Relaxed structures from a DFT study of P on Si's site in Si2N2O (Cmc21)

They can include metastable forms, forms that only their symmetry keeps from distorting, and reference structures, such as a clean host or a free molecule. Many lattices were held, and may come from another functional. Learned potentials proposed many of the starting structures, and made any amorphous part.

A supercell with the defect (64 N, 32 O, 1 P and 63 Si atoms, net moment 1 μB), relaxed in HSE06:
160
Lattice="4.4423 8.2515 -9.7118 -4.4423 -8.2515 -9.7118 -13.327 -2.7505 0" pbc="T T T"
N -1.949 -0.683 -18.664
Si -11.755 -3.577 -17.001
Si -10.448 -0.829 -17.002
Si -7.298 -0.808 -16.998
Si -1.576 -0.824 -16.991
O -8.871 -1.14 -16.768
O -13.329 -3.882 -16.749
N -11.365 -2.074 -16.249
N -6.378 -2.055 -16.24
N -2.48 -2.074 -16.231
N -6.938 0.706 -16.25
N -1.966 0.678 -16.229
Si -10.454 -4.684 -14.581
Si -7.308 -4.666 -14.56
Si -11.741 -1.928 -14.579
Si -5.994 -1.916 -14.571
Si -2.846 -1.915 -14.555
Si -10.446 0.822 -14.571
Si -7.296 0.843 -14.574
Si -1.562 0.833 -14.56
O -8.884 -4.354 -14.33
O -4.421 -1.604 -14.323
O -8.873 1.147 -14.328
O 0.014 1.154 -14.343
N -10.821 -6.194 -13.824
N -11.385 -3.447 -13.839
N -6.384 -3.421 -13.811
N -2.478 -3.427 -13.81
N -10.81 -0.693 -13.823
N -6.894 -0.658 -13.821
N -1.93 -0.669 -13.784
N -6.374 2.088 -13.823
N -2.469 2.076 -13.788
Si -10.448 -6.35 -12.15
Si -11.702 -3.591 -12.16
Si -10.405 -0.845 -12.158
Si -7.259 -0.805 -12.151
Si -7.307 -6.332 -12.136
Si -6.01 -3.577 -12.139
Si -2.857 -3.569 -12.139
Si -1.536 -0.808 -12.108
Si -5.98 1.936 -12.149
Si -2.829 1.927 -12.109
Si -1.573 4.68 -12.131
Si 1.575 4.657 -12.14
O -8.876 -6.67 -11.902
O -13.283 -3.85 -11.877
O -4.432 -3.887 -11.902
O -8.827 -1.083 -11.924
O -4.408 1.599 -11.9
O 0 4.359 -11.896
N -15.274 -7.57 -11.385
N -11.381 -7.576 -11.388
N -10.825 -4.852 -11.404
N -6.938 -4.82 -11.382
N -11.16 -2.167 -11.383
N -6.379 -2.07 -11.387
N -2.47 -2.062 -11.377
N -10.849 0.646 -11.391
N -6.893 0.694 -11.384
N -6.371 3.438 -11.391
N -2.491 3.443 -11.365
N 1.963 6.163 -11.38
N -1.871 0.71 -11.326
P -11.89 -1.837 -9.763
Si -16.205 -10.173 -9.714
Si -14.902 -7.429 -9.713
Si -11.753 -7.401 -9.718
Si -6.022 -7.423 -9.708
Si -7.331 -4.67 -9.711
Si -10.479 -4.619 -9.743
Si -6.024 -1.933 -9.713
Si -2.881 -1.938 -9.709
Si -10.478 0.801 -9.725
Si -7.31 0.82 -9.722
Si -6.024 3.58 -9.713
Si -2.883 3.591 -9.698
Si -1.571 6.339 -9.708
Si 1.581 6.318 -9.712
Si -1.582 0.824 -9.62
O -13.33 -7.107 -9.476
O -4.45 -7.096 -9.466
O -8.905 -4.322 -9.476
O -4.453 -1.628 -9.478
O -8.898 1.088 -9.486
O -4.456 3.914 -9.463
O 0.008 6.636 -9.474
N -15.273 -8.937 -8.961
N -11.354 -8.902 -8.955
N -6.955 -6.181 -8.957
N -10.868 -6.122 -8.966
N -6.406 -3.435 -8.951
N -2.499 -3.442 -8.954
N -11.439 -3.338 -9.022
N -10.882 -0.721 -8.966
N -6.932 -0.683 -8.959
O -0.067 1.065 -9.004
N -6.408 2.072 -8.959
N -6.953 4.819 -8.964
N 1.953 4.807 -8.955
N -2.002 -0.694 -8.933
N -2.534 2.082 -8.94
N -1.959 4.835 -8.947
Si -10.473 -6.294 -7.301
Si -7.322 -6.327 -7.281
Si -6.02 -3.584 -7.282
Si -2.872 -3.586 -7.281
Si -11.796 -3.544 -7.317
Si -10.474 -0.844 -7.285
Si -7.32 -0.836 -7.291
Si -1.596 -0.831 -7.272
Si -6.031 1.918 -7.289
Si -2.887 1.931 -7.265
Si -1.574 4.682 -7.279
Si 1.576 4.673 -7.281
O -8.902 -6.625 -7.058
O -8.897 -1.162 -7.071
O -13.348 -3.917 -7.045
O -4.447 -3.904 -7.046
O -4.46 1.608 -7.029
O 0.001 4.363 -7.043
N -10.842 -4.778 -6.56
N -15.27 -7.576 -6.53
N -6.932 -4.828 -6.519
N -11.4 -2.066 -6.527
N -6.398 -2.076 -6.526
N -2.503 -2.083 -6.517
N -10.832 0.672 -6.536
N -6.951 0.672 -6.535
N -1.979 0.674 -6.512
N -6.398 3.426 -6.537
N -2.494 3.439 -6.519
Si -10.458 -4.654 -4.879
Si -11.765 -1.921 -4.855
Si -6.019 -1.927 -4.854
Si -10.456 0.825 -4.861
Si -7.311 0.82 -4.861
Si -7.306 -4.677 -4.846
Si -2.873 -1.934 -4.847
Si -1.585 0.823 -4.849
O -8.882 -4.352 -4.633
O -4.446 -1.614 -4.608
O -8.883 1.142 -4.62
O -0.011 1.142 -4.612
N -11.377 -3.424 -4.103
N -6.394 -3.429 -4.091
N -2.49 -3.443 -4.098
N -10.84 -0.678 -4.103
N -6.94 -0.684 -4.1
N -1.954 -0.686 -4.092
N -2.491 2.076 -4.093
Si -11.748 -3.578 -2.432
Si -10.464 -0.827 -2.43
Si -7.317 -0.831 -2.428
Si -1.568 -0.836 -2.424
O -13.32 -3.906 -2.19
O -8.891 -1.151 -2.193
N -11.388 -2.067 -1.675
N -6.392 -2.065 -1.666
N -1.944 0.674 -1.669
